Relaxed structures from a DFT study of one H2O molecule in hydrogenated amorphous carbon (a-C:H) with 36% H (modelled as C96H54)

They can include metastable forms, forms that only their symmetry keeps from distorting, and reference structures, such as a clean host or a free molecule. Many lattices were held, and may come from another functional. Learned potentials proposed many of the starting structures, and made any amorphous part.

A cell of the film with one added H2O (96 C, 56 H and 1 O atoms), relaxed in r2SCAN+rVV10:
153
Lattice="10.2548 -0.0977 -0.2893 -0.0942 10.4037 0.2877 -0.2813 0.2827 10.4784" pbc="T T T"
C 7.506 5.343 -0.029
C 7.94 1.732 0.384
C 5.545 1.969 0.394
C 8.148 3.054 0.375
H 2.392 8.942 0.442
C 4.831 5.099 0.501
H 1.787 6.6 0.506
C 6.39 10.151 0.553
H 4.327 9.363 0.661
H 10.138 0.431 0.806
C 3.098 1.212 0.805
H 0.865 4.422 0.924
C 4.543 0.999 1.102
H 4.493 5.951 1.09
C 5.029 9.961 1.247
H 7.378 7.693 1.337
H 8.12 9.328 1.326
C 7.73 5.127 1.448
C 0.517 3.641 1.596
C 4.849 4.01 1.584
C 8.251 0.936 1.653
C 2.5 2.027 1.677
C 8.183 3.715 1.718
H 4.974 7.29 1.695
C 7.41 10.061 1.67
C 9.741 0.508 1.831
C 1.142 2.478 1.836
C 5.724 2.77 1.768
H 9.506 8.797 1.82
H 1.338 8.714 2.022
C 9.636 3.748 2.293
C 7.08 7.401 2.349
C 3.751 3.926 2.351
H 2.983 4.697 2.397
C 4.746 1.74 2.458
C 7.415 5.929 2.477
C 5.545 7.684 2.541
C 7.057 2.958 2.592
C 5.341 9.225 2.599
C 9.835 9.435 2.645
H 9.766 4.735 2.745
H 3.019 7.615 2.672
C 0.376 1.647 2.829
C 3.451 2.522 2.802
H 1.652 10.143 2.919
C 7.676 1.601 2.989
C 1.078 9.208 2.963
C 6.757 9.664 2.96
C 9.97 2.652 3.327
C 7.566 8.448 3.44
H 3.424 9.899 3.411
H 1.054 1.12 3.501
C 6.697 0.505 3.634
C 5.116 0.828 3.622
C 2.828 7.746 3.739
C 4.465 9.816 3.705
C 7.15 5.301 3.832
C 5.158 6.931 3.789
C 9.013 8.832 3.821
H 1.283 4.173 3.892
H 9.522 7.863 3.944
C 8.755 2.079 3.994
C 6.916 3.736 3.963
C 1.72 8.435 4.062
C 3.097 2.255 4.267
C 5.82 5.862 4.251
H 7.152 8.032 4.356
H 9.125 1.221 4.537
C 0.832 3.431 4.558
C 4.049 7.487 4.613
C 8.361 5.495 4.735
C 5.645 3.653 4.786
H 8.831 6.466 4.85
C 4.278 1.468 4.89
C 8.083 3.138 4.874
C 2.011 2.568 5.025
C 4.62 8.963 4.975
C 8.958 4.352 5.093
C 5.136 4.882 5.061
C 9.182 9.487 5.249
C 6.816 10.233 5.258
C 5.324 2.403 5.476
C 1.322 8.569 5.499
C 5.993 9.199 5.548
C 0.15 4.25 5.708
H 0.939 7.554 5.718
C 3.623 0.451 5.8
H 0.661 5.215 5.812
C 3.678 6.645 5.831
C 4.093 5.36 5.924
C 0.155 9.386 6.064
C 8.046 10.196 6.135
C 3.855 9.42 6.192
H 9.603 1.412 6.282
C 6.268 1.979 6.322
C 7.682 2.476 6.298
C 8.571 1.178 6.529
C 1.939 2.037 6.464
C 2.513 8.719 6.518
C 2.552 0.687 6.555
H 0.27 3.731 6.662
H 3.725 4.719 6.727
H 0.923 2.027 6.844
H 6.099 1.096 6.921
C 6.161 8.665 6.933
C 2.856 7.278 6.955
H 6.184 7.563 6.978
H 2.467 2.744 7.131
H 1.931 6.704 7.101
H 8.755 7.577 7.16
C 7.515 9.314 7.368
C 8.024 3.376 7.477
C 4.809 9.262 7.484
C 0.501 9.558 7.472
H 8.584 1.02 7.61
H 9.088 3.554 7.613
C 1.983 9.774 7.551
H 5.045 10.282 7.799
C 8.61 8.382 7.901
H 4.559 6.676 8.104
H 7.282 10.025 8.169
C 3.644 7.23 8.299
H 6.148 3.637 8.389
C 7.222 3.818 8.454
C -0.286 9.112 8.468
C 4.006 8.663 8.634
H 8.247 7.904 8.82
C 2.695 9.492 8.892
H 6.346 1.534 9.123
H 3.63 4.563 9.137
H 5.609 5.532 9.104
O 0.339 2.253 9.236
H 3.009 10.459 9.301
H 9.72 2.167 9.378
H 8.854 4.581 9.532
C 2.919 6.59 9.455
H 4.606 8.669 9.551
C 7.793 4.351 9.748
H 0.904 2.693 9.887
C 0.283 9.155 9.858
C 3.344 5.227 9.966
C 1.795 8.801 9.953
H 4.811 2.911 10.124
C 5.749 5.885 10.129
H 7.779 6.495 10.075
H 5.622 6.973 10.072
C 2.027 7.327 10.13
C 6.402 1.443 10.21
H 6.302 9.664 10.274
H 0.142 10.172 10.255
H 2.311 1.094 10.409
H 2.512 4.758 10.497
H -0.271 8.475 10.521

A cell of the film with one added H2O (96 C, 56 H and 1 O atoms), relaxed in r2SCAN+rVV10:
153
Lattice="10.2548 -0.0977 -0.2893 -0.0942 10.4037 0.2877 -0.2813 0.2827 10.4784" pbc="T T T"
C 7.502 5.335 -0.031
C 7.935 1.725 0.386
C 5.541 1.965 0.391
C 8.129 3.044 0.377
H 2.39 9.012 0.447
C 4.83 5.104 0.511
H 1.842 6.654 0.562
C 6.386 10.148 0.553
H 4.325 9.354 0.665
H 10.126 0.434 0.799
C 3.096 1.219 0.79
H 0.812 4.377 0.845
C 4.537 0.996 1.095
H 4.506 5.953 1.112
C 5.026 9.957 1.247
H 7.375 7.692 1.337
H 8.116 9.324 1.326
C 7.725 5.122 1.447
C 0.496 3.618 1.555
C 4.841 4.005 1.584
C 8.247 0.933 1.652
C 2.491 2.022 1.666
C 8.173 3.71 1.715
H 4.97 7.29 1.7
C 7.407 10.057 1.67
C 9.738 0.504 1.827
C 1.132 2.468 1.811
C 5.717 2.766 1.767
H 9.502 8.792 1.82
H 1.331 8.69 2.025
C 9.632 3.739 2.272
C 3.74 3.917 2.346
C 7.078 7.399 2.35
H 2.967 4.684 2.386
C 4.739 1.736 2.453
C 7.411 5.926 2.475
C 5.543 7.684 2.544
C 7.052 2.956 2.593
C 5.339 9.224 2.601
C 9.834 9.432 2.642
H 9.775 4.728 2.716
H 3.023 7.611 2.678
C 0.376 1.642 2.819
C 3.441 2.512 2.797
H 1.653 10.133 2.898
C 7.674 1.599 2.988
C 1.077 9.199 2.959
C 6.755 9.662 2.96
C 9.97 2.649 3.313
C 7.565 8.446 3.44
H 3.422 9.899 3.415
H 1.056 1.117 3.491
C 6.697 0.506 3.633
C 5.115 0.828 3.62
C 2.831 7.745 3.744
C 4.464 9.817 3.707
C 7.148 5.299 3.83
C 5.159 6.931 3.793
C 9.013 8.829 3.82
H 1.289 4.158 3.862
H 9.522 7.861 3.942
C 8.756 2.079 3.987
C 6.916 3.734 3.965
C 1.722 8.434 4.063
C 3.096 2.254 4.264
C 5.821 5.862 4.254
H 7.152 8.029 4.357
H 9.128 1.219 4.526
C 0.833 3.429 4.538
C 4.052 7.49 4.62
C 8.362 5.495 4.726
C 5.649 3.655 4.793
H 8.841 6.465 4.821
C 4.28 1.472 4.889
C 8.089 3.139 4.872
C 2.009 2.571 5.018
C 4.622 8.965 4.977
C 8.964 4.354 5.083
C 5.14 4.883 5.069
C 9.183 9.483 5.247
C 6.817 10.234 5.256
C 5.33 2.403 5.479
C 1.326 8.569 5.5
C 5.995 9.202 5.549
C 0.161 4.264 5.678
H 0.947 7.552 5.72
C 3.622 0.456 5.797
H 0.668 5.233 5.758
C 3.688 6.65 5.841
C 4.101 5.365 5.936
C 0.158 9.385 6.062
C 8.049 10.195 6.133
H 9.608 1.409 6.247
C 3.857 9.426 6.193
C 6.278 1.978 6.322
C 7.695 2.471 6.299
C 8.583 1.173 6.52
C 1.943 2.048 6.464
C 2.517 8.724 6.52
C 2.55 0.694 6.55
H 0.298 3.781 6.645
H 3.736 4.729 6.743
H 0.921 2.046 6.837
H 6.11 1.097 6.923
C 6.162 8.672 6.936
C 2.863 7.285 6.963
H 6.182 7.571 6.987
H 2.482 2.754 7.121
H 1.943 6.702 7.099
H 8.752 7.611 7.116
C 7.517 9.321 7.369
C 8.047 3.345 7.498
C 4.812 9.276 7.483
C 0.504 9.557 7.47
C 1.985 9.782 7.549
H 8.614 1.021 7.603
H 9.117 3.462 7.675
H 9.725 5.867 7.768
H 5.049 10.297 7.793
C 8.612 8.385 7.893
H 4.562 6.691 8.121
H 7.289 10.033 8.171
H 6.154 3.697 8.332
C 3.649 7.25 8.309
C 7.233 3.825 8.446
C -0.282 9.112 8.467
O 0.146 5.549 8.612
C 4.011 8.684 8.636
H 8.252 7.879 8.797
H 0.749 6.258 8.901
C 2.702 9.516 8.891
H 6.345 1.533 9.123
H 3.611 4.596 9.144
H 5.599 5.533 9.11
H 3.023 10.487 9.286
C 2.936 6.626 9.48
H 8.846 4.557 9.56
H 4.612 8.694 9.551
C 7.782 4.338 9.755
C 0.284 9.162 9.861
C 3.338 5.253 9.982
C 1.807 8.843 9.968
H 4.808 2.908 10.121
C 5.746 5.886 10.134
H 7.784 6.483 10.072
H 5.622 6.975 10.079
C 6.399 1.44 10.21
C 2.062 7.376 10.171
H 6.3 9.659 10.275
H 0.108 10.167 10.276
H 2.317 1.141 10.373
H 2.497 4.789 10.503
H -0.259 8.467 10.518

A cell of the film with one added H2O (96 C, 56 H and 1 O atoms), relaxed in r2SCAN+rVV10:
153
Lattice="10.2548 -0.0977 -0.2893 -0.0942 10.4037 0.2877 -0.2813 0.2827 10.4784" pbc="T T T"
C 7.524 5.378 -0.038
C 7.957 1.767 0.374
C 5.562 2.003 0.385
C 8.164 3.088 0.367
H 2.409 8.974 0.432
C 4.849 5.133 0.491
H 1.805 6.631 0.496
C 6.407 10.185 0.543
H 4.344 9.397 0.651
H 10.156 0.465 0.797
C 3.115 1.246 0.796
H 0.883 4.457 0.915
C 4.56 1.033 1.093
H 4.508 5.984 1.08
C 5.046 9.995 1.237
H 7.396 7.727 1.328
H 8.137 9.362 1.317
C 7.748 5.161 1.439
C 8.268 0.97 1.644
C 0.535 3.676 1.587
C 4.867 4.045 1.575
C 2.517 2.062 1.668
C 8.2 3.749 1.709
H 4.991 7.324 1.686
C 7.427 10.095 1.66
C 9.758 0.543 1.821
C 1.16 2.513 1.827
C 5.741 2.804 1.759
H 9.524 8.832 1.81
H 1.357 8.752 2.013
C 9.653 3.783 2.284
C 3.768 3.96 2.342
C 7.097 7.435 2.34
C 4.763 1.775 2.449
H 3.001 4.732 2.388
C 7.432 5.963 2.469
C 5.562 7.718 2.531
C 7.074 2.993 2.583
C 5.358 9.259 2.589
C 9.852 9.47 2.636
H 9.783 4.769 2.737
H 3.036 7.65 2.662
C 0.393 1.681 2.82
C 3.468 2.557 2.794
H 1.669 10.179 2.913
C 7.693 1.635 2.98
C 1.095 9.243 2.954
C 6.774 9.698 2.95
C 9.987 2.686 3.318
C 7.583 8.482 3.43
H 3.441 9.933 3.401
H 1.071 1.155 3.492
C 6.714 0.539 3.624
C 5.133 0.862 3.613
C 2.844 7.78 3.729
C 4.482 9.85 3.696
C 7.167 5.335 3.823
C 5.174 6.964 3.779
C 9.03 8.866 3.812
H 1.3 4.207 3.883
H 9.539 7.897 3.934
C 8.772 2.113 3.985
C 6.933 3.769 3.954
C 1.737 8.468 4.053
C 5.837 5.896 4.242
C 3.114 2.289 4.258
H 7.169 8.066 4.347
H 9.142 1.254 4.527
C 0.849 3.465 4.549
C 4.065 7.521 4.603
C 8.378 5.529 4.726
C 5.662 3.687 4.777
H 8.848 6.5 4.841
C 4.295 1.502 4.881
C 8.1 3.172 4.865
C 2.028 2.602 5.017
C 4.637 8.996 4.965
C 8.975 4.386 5.084
C 5.152 4.915 5.051
C 9.199 9.521 5.239
C 6.832 10.266 5.248
C 5.341 2.437 5.467
C 1.338 8.603 5.489
C 6.01 9.233 5.539
C 0.168 4.285 5.699
H 0.956 7.587 5.708
C 3.639 0.484 5.79
H 0.678 5.25 5.802
C 3.695 6.678 5.821
C 4.109 5.394 5.914
C 0.172 9.42 6.055
C 8.063 10.229 6.125
C 3.872 9.453 6.182
H 9.62 1.445 6.271
C 6.285 2.013 6.313
C 7.699 2.509 6.288
C 2.569 0.721 6.546
C 8.588 1.211 6.519
C 1.957 2.071 6.457
C 2.53 8.752 6.508
H 0.288 3.767 6.653
H 3.742 4.753 6.717
H 0.941 2.063 6.84
H 6.116 1.13 6.911
C 2.873 7.311 6.946
C 6.178 8.698 6.923
H 6.201 7.597 6.968
H 2.49 2.776 7.122
H 1.948 6.738 7.092
H 8.771 7.61 7.149
C 7.532 9.347 7.358
C 8.041 3.409 7.469
C 4.826 9.296 7.474
C 0.517 9.59 7.462
C 1.999 9.807 7.542
H 8.604 1.052 7.599
H 9.106 3.584 7.606
H 5.061 10.316 7.789
C 8.626 8.414 7.891
H 4.576 6.71 8.094
H 7.299 10.058 8.159
C 3.662 7.263 8.289
H 6.165 3.673 8.379
C 7.239 3.853 8.444
C -0.269 9.143 8.458
C 4.023 8.696 8.624
H 8.263 7.936 8.809
C 2.712 9.525 8.882
H 6.362 1.568 9.113
H 3.651 4.597 9.126
H 5.627 5.571 9.095
O 0.304 2.247 9.251
H 3.025 10.492 9.292
H 9.683 2.183 9.391
C 2.937 6.622 9.445
H 8.871 4.614 9.524
H 4.623 8.702 9.541
C 7.809 4.386 9.739
C 0.299 9.184 9.848
H 0.874 2.686 9.899
C 1.811 8.833 9.944
C 3.363 5.26 9.955
H 4.827 2.945 10.115
C 5.767 5.921 10.12
H 7.798 6.53 10.067
H 5.641 7.009 10.066
C 2.045 7.358 10.12
C 6.419 1.477 10.2
H 0.156 10.2 10.246
H 6.319 9.698 10.265
H 2.327 1.126 10.402
H 2.531 4.788 10.483
H -0.254 8.501 10.509

A cell of the film with one added H2O (96 C, 56 H and 1 O atoms), relaxed in r2SCAN+rVV10:
153
Lattice="10.2548 -0.0977 -0.2893 -0.0942 10.4037 0.2877 -0.2813 0.2827 10.4784" pbc="T T T"
C 7.507 5.341 -0.027
C 7.931 1.734 0.387
C 5.542 1.965 0.391
C 8.144 3.05 0.375
H 1.752 6.574 0.439
H 2.413 8.907 0.434
C 4.827 5.094 0.494
C 6.393 10.148 0.551
H 4.331 9.356 0.656
H 10.132 0.452 0.805
C 3.091 1.217 0.796
H 0.828 4.418 0.905
C 4.537 0.995 1.095
H 4.476 5.945 1.078
C 5.03 9.958 1.242
H 7.382 7.69 1.336
H 8.133 9.328 1.331
C 7.719 5.117 1.45
C 0.501 3.635 1.581
C 4.843 4.006 1.58
C 8.246 0.939 1.653
C 2.49 2.025 1.672
C 8.174 3.706 1.72
H 4.978 7.285 1.688
C 7.415 10.058 1.668
C 9.739 0.524 1.832
C 1.134 2.481 1.827
C 5.718 2.766 1.767
H 9.508 6.296 1.835
H 9.566 8.809 1.828
O 0.118 6.755 1.855
H 1.42 8.923 2.034
C 9.626 3.734 2.291
C 3.741 3.92 2.342
C 7.081 7.4 2.348
H 2.967 4.686 2.372
C 4.739 1.736 2.453
C 7.406 5.924 2.48
C 5.546 7.682 2.536
C 7.05 2.955 2.594
C 5.343 9.223 2.594
H 0.662 6.78 2.66
H 3.021 7.656 2.655
C 9.846 9.463 2.654
C 0.371 1.658 2.829
C 3.443 2.516 2.798
H 9.76 4.702 2.77
C 7.671 1.599 2.99
C 1.096 9.287 3.012
C 6.758 9.661 2.956
H 1.643 10.231 3.122
C 9.963 2.65 3.325
C 7.57 8.448 3.437
H 3.426 9.895 3.401
H 1.041 1.141 3.511
C 6.696 0.503 3.631
C 5.114 0.825 3.617
C 2.823 7.753 3.725
C 4.465 9.812 3.7
C 7.146 5.297 3.835
C 5.154 6.926 3.781
C 9.018 8.841 3.818
H 1.28 4.165 3.882
H 9.531 7.875 3.936
C 8.75 2.076 3.994
C 6.914 3.732 3.966
C 1.715 8.441 4.064
C 5.814 5.858 4.247
C 3.095 2.255 4.266
H 7.16 8.03 4.354
H 9.12 1.215 4.532
C 0.827 3.43 4.555
C 4.042 7.481 4.602
C 8.357 5.495 4.737
C 5.645 3.65 4.788
C 4.279 1.467 4.888
C 8.084 3.136 4.876
H 8.824 6.469 4.853
C 2.009 2.569 5.025
C 4.62 8.958 4.968
C 8.955 4.352 5.093
C 5.129 4.877 5.056
C 9.182 9.483 5.25
C 6.816 10.23 5.254
C 5.327 2.399 5.477
C 1.321 8.558 5.502
C 5.995 9.194 5.543
C 0.151 4.259 5.701
H 0.945 7.542 5.723
C 3.624 0.448 5.794
H 0.659 5.227 5.796
C 3.671 6.64 5.82
C 4.084 5.356 5.915
C 0.155 9.378 6.066
C 8.047 10.192 6.133
C 3.857 9.416 6.186
H 9.603 1.407 6.255
C 6.272 1.977 6.325
C 7.689 2.47 6.303
C 8.577 1.171 6.524
C 1.946 2.038 6.468
C 2.516 8.715 6.515
C 2.555 0.683 6.552
H 0.277 3.752 6.659
H 3.721 4.72 6.724
H 0.924 2.027 6.841
H 6.102 1.095 6.925
C 6.165 8.662 6.928
C 2.863 7.276 6.95
H 6.188 7.561 6.977
H 2.486 2.741 7.129
H 1.938 6.704 7.108
H 8.759 7.577 7.19
C 7.516 9.316 7.367
C 8.042 3.35 7.496
C 4.814 9.262 7.476
C 0.504 9.556 7.471
C 1.988 9.77 7.548
H 8.605 1.017 7.606
H 9.113 3.48 7.66
H 5.049 10.282 7.789
C 8.612 8.394 7.917
H 4.58 6.68 8.084
H 7.274 10.032 8.161
C 3.662 7.227 8.286
H 6.16 3.692 8.359
C 7.239 3.83 8.452
C -0.282 9.127 8.475
C 4.016 8.66 8.625
H 8.251 7.932 8.844
C 2.705 9.486 8.886
H 6.348 1.535 9.122
H 3.653 4.553 9.121
H 5.613 5.544 9.104
H 3.021 10.452 9.3
C 2.932 6.581 9.432
H 4.617 8.667 9.541
H 8.863 4.58 9.55
C 7.8 4.351 9.753
C 3.352 5.217 9.946
C 1.805 8.788 9.938
C 0.3 9.172 9.859
H 4.81 2.909 10.121
C 5.75 5.888 10.132
H 7.786 6.495 10.09
H 5.625 6.976 10.083
C 2.024 7.307 10.095
C 6.402 1.441 10.209
H 6.306 9.661 10.272
H 0.184 10.195 10.255
H 2.307 1.123 10.388
H 2.513 4.744 10.463
H -0.248 8.514 10.541

A cell of the film with one added H2O (96 C, 56 H and 1 O atoms), relaxed in r2SCAN+rVV10:
153
Lattice="10.2548 -0.0977 -0.2893 -0.0942 10.4037 0.2877 -0.2813 0.2827 10.4784" pbc="T T T"
C 7.549 5.387 -0.043
H 2.818 4.573 0.069
C 7.974 1.782 0.377
C 5.598 2.025 0.404
C 8.19 3.099 0.364
H 2.415 9.034 0.427
C 4.875 5.154 0.504
H 1.829 6.684 0.528
C 6.425 10.201 0.54
H 4.359 9.413 0.651
H 10.158 0.485 0.783
C 3.143 1.279 0.778
H 0.885 4.453 0.871
C 4.583 1.053 1.088
H 4.569 6.009 1.104
C 5.063 10.012 1.234
H 7.403 7.739 1.322
H 8.152 9.376 1.315
C 7.764 5.172 1.435
C 8.283 0.985 1.644
C 0.544 3.68 1.553
C 4.892 4.059 1.582
C 2.536 2.08 1.655
C 8.217 3.761 1.705
H 5 7.338 1.691
C 7.443 10.109 1.659
C 9.773 0.557 1.812
C 1.175 2.524 1.799
C 5.767 2.816 1.772
H 9.541 8.845 1.803
H 1.373 8.756 2.01
C 9.673 3.796 2.263
C 3.789 3.972 2.341
C 7.11 7.447 2.335
C 4.78 1.788 2.449
H 3.016 4.739 2.376
C 7.447 5.975 2.464
C 5.576 7.732 2.534
C 7.097 3.006 2.589
C 5.374 9.272 2.587
C 9.869 9.484 2.627
H 9.813 4.784 2.711
H 3.056 7.658 2.661
C 0.412 1.696 2.801
C 3.486 2.569 2.786
C 1.112 9.253 2.948
C 6.79 9.71 2.947
H 1.688 10.188 2.901
C 7.714 1.646 2.982
C 10.008 2.703 3.297
C 7.599 8.494 3.423
H 3.456 9.946 3.395
H 1.09 1.169 3.472
C 6.732 0.549 3.624
C 5.148 0.87 3.609
C 2.86 7.788 3.727
C 4.495 9.861 3.692
H 1.327 4.222 3.846
C 7.187 5.349 3.822
C 5.192 6.978 3.783
C 9.046 8.876 3.802
H 9.556 7.908 3.92
C 8.799 2.128 3.979
C 6.958 3.784 3.955
C 1.752 8.477 4.048
C 3.131 2.299 4.245
C 5.857 5.91 4.246
H 7.188 8.076 4.341
H 9.177 1.272 4.522
C 0.871 3.484 4.512
C 4.079 7.531 4.606
C 8.403 5.545 4.717
C 5.685 3.701 4.772
H 8.876 6.515 4.824
C 4.309 1.511 4.873
C 8.131 3.187 4.862
C 2.03 2.604 4.98
C 4.647 9.008 4.964
C 9.003 4.403 5.074
C 5.172 4.928 5.054
C 9.211 9.522 5.233
C 6.845 10.269 5.244
C 5.37 2.442 5.445
C 1.352 8.603 5.485
C 6.019 9.24 5.536
C 0.2 4.307 5.669
H 0.976 7.585 5.7
C 3.646 0.497 5.786
H 0.711 5.273 5.764
C 3.712 6.689 5.827
C 4.126 5.403 5.919
C 0.181 9.414 6.05
C 8.073 10.226 6.122
C 3.883 9.465 6.183
H 9.618 1.431 6.268
C 6.321 2.018 6.292
C 7.732 2.517 6.284
C 1.855 2.022 6.376
C 2.554 0.724 6.523
C 8.591 1.203 6.517
C 2.541 8.757 6.507
H 0.797 1.882 6.571
H 0.332 3.793 6.623
H 3.755 4.766 6.723
H 6.156 1.129 6.885
C 6.186 8.702 6.919
C 2.887 7.319 6.953
H 6.201 7.601 6.964
H 2.18 2.764 7.12
H 1.963 6.744 7.097
H 8.783 7.608 7.158
H 4.697 2.743 7.408
C 7.541 9.346 7.355
C 8.093 3.393 7.479
C 4.837 9.309 7.472
C 0.524 9.586 7.457
C 2.004 9.81 7.533
H 8.6 1.054 7.6
H 9.167 3.52 7.63
H 5.085 10.327 7.788
C 8.634 8.416 7.894
H 3.686 1.855 8.112
H 4.583 6.721 8.115
O 4.114 2.721 8.195
H 7.307 10.058 8.154
C 3.67 7.28 8.302
H 6.223 3.738 8.376
C 7.3 3.874 8.443
C -0.263 9.152 8.457
C 4.034 8.715 8.624
H 8.271 7.944 8.815
C 2.72 9.544 8.875
H 6.366 1.602 9.121
H 5.635 5.529 9.098
H 3.618 4.614 9.179
H 3.037 10.509 9.288
H 8.923 4.632 9.545
C 2.949 6.657 9.473
H 4.632 8.73 9.541
C 7.858 4.401 9.74
C 0.306 9.214 9.847
C 1.821 8.871 9.948
C 3.366 5.299 9.994
H 5.657 6.997 10.024
H 4.878 2.965 10.135
C 5.786 5.912 10.111
H 7.815 6.547 10.069
C 2.061 7.402 10.143
C 6.441 1.495 10.206
H 0.148 10.228 10.248
H 6.338 9.712 10.262
H 2.361 1.198 10.363
H -0.242 8.535 10.515

A cell of the film with one added H2O (96 C, 56 H and 1 O atoms), relaxed in r2SCAN+rVV10:
153
Lattice="10.2548 -0.0977 -0.2893 -0.0942 10.4037 0.2877 -0.2813 0.2827 10.4784" pbc="T T T"
C 7.483 5.289 -0.043
C 7.912 1.695 0.4
C 5.52 1.942 0.397
C 8.132 3.009 0.395
C 4.808 5.075 0.505
H 1.745 6.597 0.501
H 2.368 8.943 0.453
C 6.361 10.121 0.562
H 4.297 9.335 0.672
H 10.1 0.403 0.81
C 3.072 1.197 0.799
H 0.825 4.375 0.891
C 4.514 0.975 1.102
H 4.5 5.935 1.097
H 7.342 7.67 1.341
H 8.09 9.295 1.334
C 4.999 9.936 1.255
C 7.701 5.093 1.44
C 0.481 3.603 1.573
C 4.816 3.984 1.584
C 8.221 0.902 1.662
C 2.469 2.001 1.674
C 8.156 3.684 1.726
H 4.935 7.271 1.706
C 7.381 10.028 1.678
C 9.712 0.478 1.837
C 1.11 2.446 1.819
C 5.694 2.745 1.771
H 9.474 8.768 1.829
H 1.3 8.659 2.037
C 9.613 3.721 2.284
C 3.715 3.898 2.347
H 2.944 4.666 2.384
C 7.044 7.373 2.352
C 4.715 1.717 2.46
C 7.377 5.898 2.467
C 5.511 7.665 2.548
C 7.028 2.93 2.597
C 5.31 9.204 2.608
H 9.754 4.71 2.729
H 2.994 7.593 2.69
C 9.804 9.405 2.654
C 0.352 1.619 2.825
C 3.418 2.496 2.803
H 1.623 10.105 2.904
C 7.648 1.574 2.989
C 1.047 9.172 2.97
C 6.727 9.636 2.967
C 9.948 2.627 3.319
H 3.395 9.882 3.422
H 1.034 1.095 3.496
C 7.532 8.418 3.45
C 6.673 0.484 3.634
C 5.09 0.809 3.625
C 4.436 9.799 3.715
C 7.115 5.269 3.824
C 5.127 6.913 3.796
C 2.804 7.729 3.756
C 8.982 8.797 3.83
H 1.267 4.138 3.865
H 9.493 7.83 3.947
C 8.732 2.052 3.986
C 6.889 3.705 3.969
C 1.693 8.413 4.077
C 5.78 5.831 4.24
C 3.075 2.242 4.273
H 7.117 8.005 4.369
H 9.103 1.186 4.514
C 0.812 3.411 4.545
C 4.027 7.475 4.628
C 8.34 5.466 4.705
C 5.623 3.623 4.797
H 8.805 6.438 4.816
C 4.253 1.453 4.898
C 8.069 3.109 4.877
C 1.988 2.559 5.028
C 5.086 4.85 5.044
C 4.594 8.955 4.991
C 8.938 4.328 5.076
C 9.15 9.447 5.257
C 6.794 10.226 5.258
C 5.312 2.374 5.491
C 1.294 8.547 5.513
C 5.959 9.21 5.571
C 0.137 4.255 5.678
H 0.634 5.231 5.744
H 0.918 7.53 5.733
C 3.578 0.44 5.795
C 3.653 6.63 5.841
C 4.041 5.334 5.911
C 0.124 9.359 6.074
C 8.027 10.175 6.131
H 9.603 1.379 6.192
C 3.817 9.416 6.2
C 6.268 1.942 6.326
C 7.691 2.423 6.302
C 8.589 1.137 6.497
C 1.919 2.037 6.475
C 2.484 8.706 6.529
C 2.512 0.676 6.555
H 0.278 3.773 6.647
H 6.294 5.584 6.592
H 3.665 4.69 6.708
H 6.094 1.064 6.929
H 0.899 2.045 6.852
C 2.84 7.268 6.971
C 6.107 8.727 6.97
H 2.474 2.734 7.13
H 1.918 6.69 7.123
H 6.121 7.647 7.054
H 7.672 5.38 7.17
O 6.939 6.014 7.175
H 8.702 7.609 7.205
C 7.476 9.347 7.39
C 8.068 3.25 7.521
C 4.761 9.309 7.505
C 0.468 9.547 7.481
H 8.661 0.984 7.576
C 1.949 9.763 7.558
H 9.142 3.37 7.683
H 4.943 10.339 7.823
C 8.566 8.416 7.939
H 4.556 6.694 8.131
C 9.932 9.037 8.198
H 7.265 10.088 8.171
C 3.631 7.237 8.314
H 6.185 3.591 8.375
C 7.263 3.709 8.485
C 3.975 8.677 8.647
H 8.203 7.948 8.862
C 2.66 9.494 8.903
H 6.327 1.499 9.132
H 5.578 5.429 9.102
H 3.579 4.559 9.152
H 2.972 10.464 9.306
C 2.898 6.597 9.469
H 8.861 4.525 9.569
H 4.577 8.685 9.561
C 7.797 4.289 9.765
C 0.258 9.178 9.874
C 3.307 5.229 9.982
H 7.747 6.44 10.048
H 5.601 6.899 10.007
C 1.764 8.807 9.965
H 4.789 2.884 10.124
C 5.722 5.814 10.111
C 1.993 7.33 10.133
C 6.379 1.412 10.22
H 6.272 9.633 10.283
H 0.125 10.192 10.282
H 2.291 1.11 10.387
H 2.47 4.772 10.514
H -0.304 8.508 10.541
